Relaxed surfaces of Zr2Ir6B (Fm-3m)

Miller indices refer to the conventional cell with roughly a = 8.1 Å. A slab's termination, or an adsorbate's site, needn't be the most stable one. Unless it was free, the lattice is the bulk crystal's, which may come from another functional.

A (111) slab with O added as an adsorbate (B6Ir36OZr12), relaxed in RPBE with the first 27 atoms held:
55
Lattice="0 9.9856 0 -8.6478 4.9928 0 0 0 22.1368" pbc="T T F"
Zr 0 0 6.309
Zr -2.883 4.993 6.309
Zr -5.765 9.986 6.309
Ir -4.222 2.438 6.351
Ir -1.543 2.438 6.351
Ir -5.765 5.11 6.351
Ir 0 5.11 6.351
Ir -7.105 7.431 6.351
Ir -4.425 7.431 6.351
Ir -1.34 7.431 6.351
Ir -2.883 10.103 6.351
Ir -7.308 12.423 6.351
B -5.765 3.329 7.424
B 0 3.329 7.424
B -2.883 8.321 7.424
Zr -2.883 1.664 8.602
Zr -5.765 6.657 8.602
Zr 0 6.657 8.602
Ir 0 1.601 8.686
Ir -7.261 4.192 8.686
Ir -4.269 4.192 8.686
Ir -1.496 4.192 8.686
Ir -2.883 6.594 8.686
Ir -7.152 9.185 8.686
Ir -4.379 9.185 8.686
Ir -1.386 9.185 8.686
Ir -5.765 11.586 8.686
Ir -7.266 5.781 10.944
Ir -1.49 5.802 10.944
Ir 0 8.381 10.923
Ir -7.158 10.795 10.944
Ir -1.382 10.774 10.944
Zr -5.76 3.326 11.032
Zr 0 3.344 11.031
Ir -2.856 3.39 10.972
Ir -4.266 5.787 10.954
Zr -2.888 8.319 11.032
Ir -5.792 8.383 10.972
Ir -4.382 10.78 10.954
B -5.775 6.646 12.199
B 0 6.703 12.203
B -2.873 11.638 12.199
Ir -1.37 2.555 13.308
Ir -5.741 4.862 13.275
Ir 0 4.932 13.273
Zr -2.871 4.986 13.33
Ir -7.278 7.547 13.308
Ir -4.227 7.533 13.281
Ir -1.552 7.54 13.299
Ir -2.907 9.855 13.275
Zr -5.777 9.979 13.33
Ir -7.096 12.533 13.299
Ir -4.421 12.526 13.281
Zr 0 9.983 13.447
O 0 1.696 14.655

A (111) slab with O added as an adsorbate (B6Ir36OZr12), relaxed in RPBE with the first 27 atoms held:
55
Lattice="0 9.9856 0 -8.6478 4.9928 0 0 0 22.1368" pbc="T T F"
Zr 0 0 6.309
Zr -2.883 4.993 6.309
Zr -5.765 9.986 6.309
Ir -4.222 2.438 6.351
Ir -1.543 2.438 6.351
Ir -5.765 5.11 6.351
Ir 0 5.11 6.351
Ir -7.105 7.431 6.351
Ir -4.425 7.431 6.351
Ir -1.34 7.431 6.351
Ir -2.883 10.103 6.351
Ir -7.308 12.423 6.351
B -5.765 3.329 7.424
B 0 3.329 7.424
B -2.883 8.321 7.424
Zr -2.883 1.664 8.602
Zr -5.765 6.657 8.602
Zr 0 6.657 8.602
Ir 0 1.601 8.686
Ir -7.261 4.192 8.686
Ir -4.269 4.192 8.686
Ir -1.496 4.192 8.686
Ir -2.883 6.594 8.686
Ir -7.152 9.185 8.686
Ir -4.379 9.185 8.686
Ir -1.386 9.185 8.686
Ir -5.765 11.586 8.686
Ir -1.381 0.797 10.934
Ir -7.256 5.792 10.94
Ir -4.272 5.798 10.947
Ir -1.499 5.804 10.945
Ir -5.776 8.382 10.945
Ir -7.157 10.786 10.947
Ir -8.644 13.373 10.94
Zr -5.766 3.329 11.036
Zr -0.001 3.317 11.038
Ir -2.853 3.41 10.97
Zr -2.874 8.328 11.038
Ir -4.38 10.752 10.97
B -2.899 1.674 12.152
B -5.769 6.651 12.213
B -8.645 11.656 12.213
Ir -4.436 2.561 13.277
Ir -5.769 4.882 13.294
Ir -0.039 4.863 13.262
Zr -2.907 4.996 13.339
Ir -1.571 7.51 13.277
Ir -7.289 7.591 13.277
Ir -4.231 7.588 13.262
Zr -5.78 10.005 13.339
Ir -7.112 12.54 13.294
Ir -1.413 2.535 13.371
Zr -8.602 4.966 13.408
Ir -2.902 9.941 13.371
O -1.371 0.791 14.626
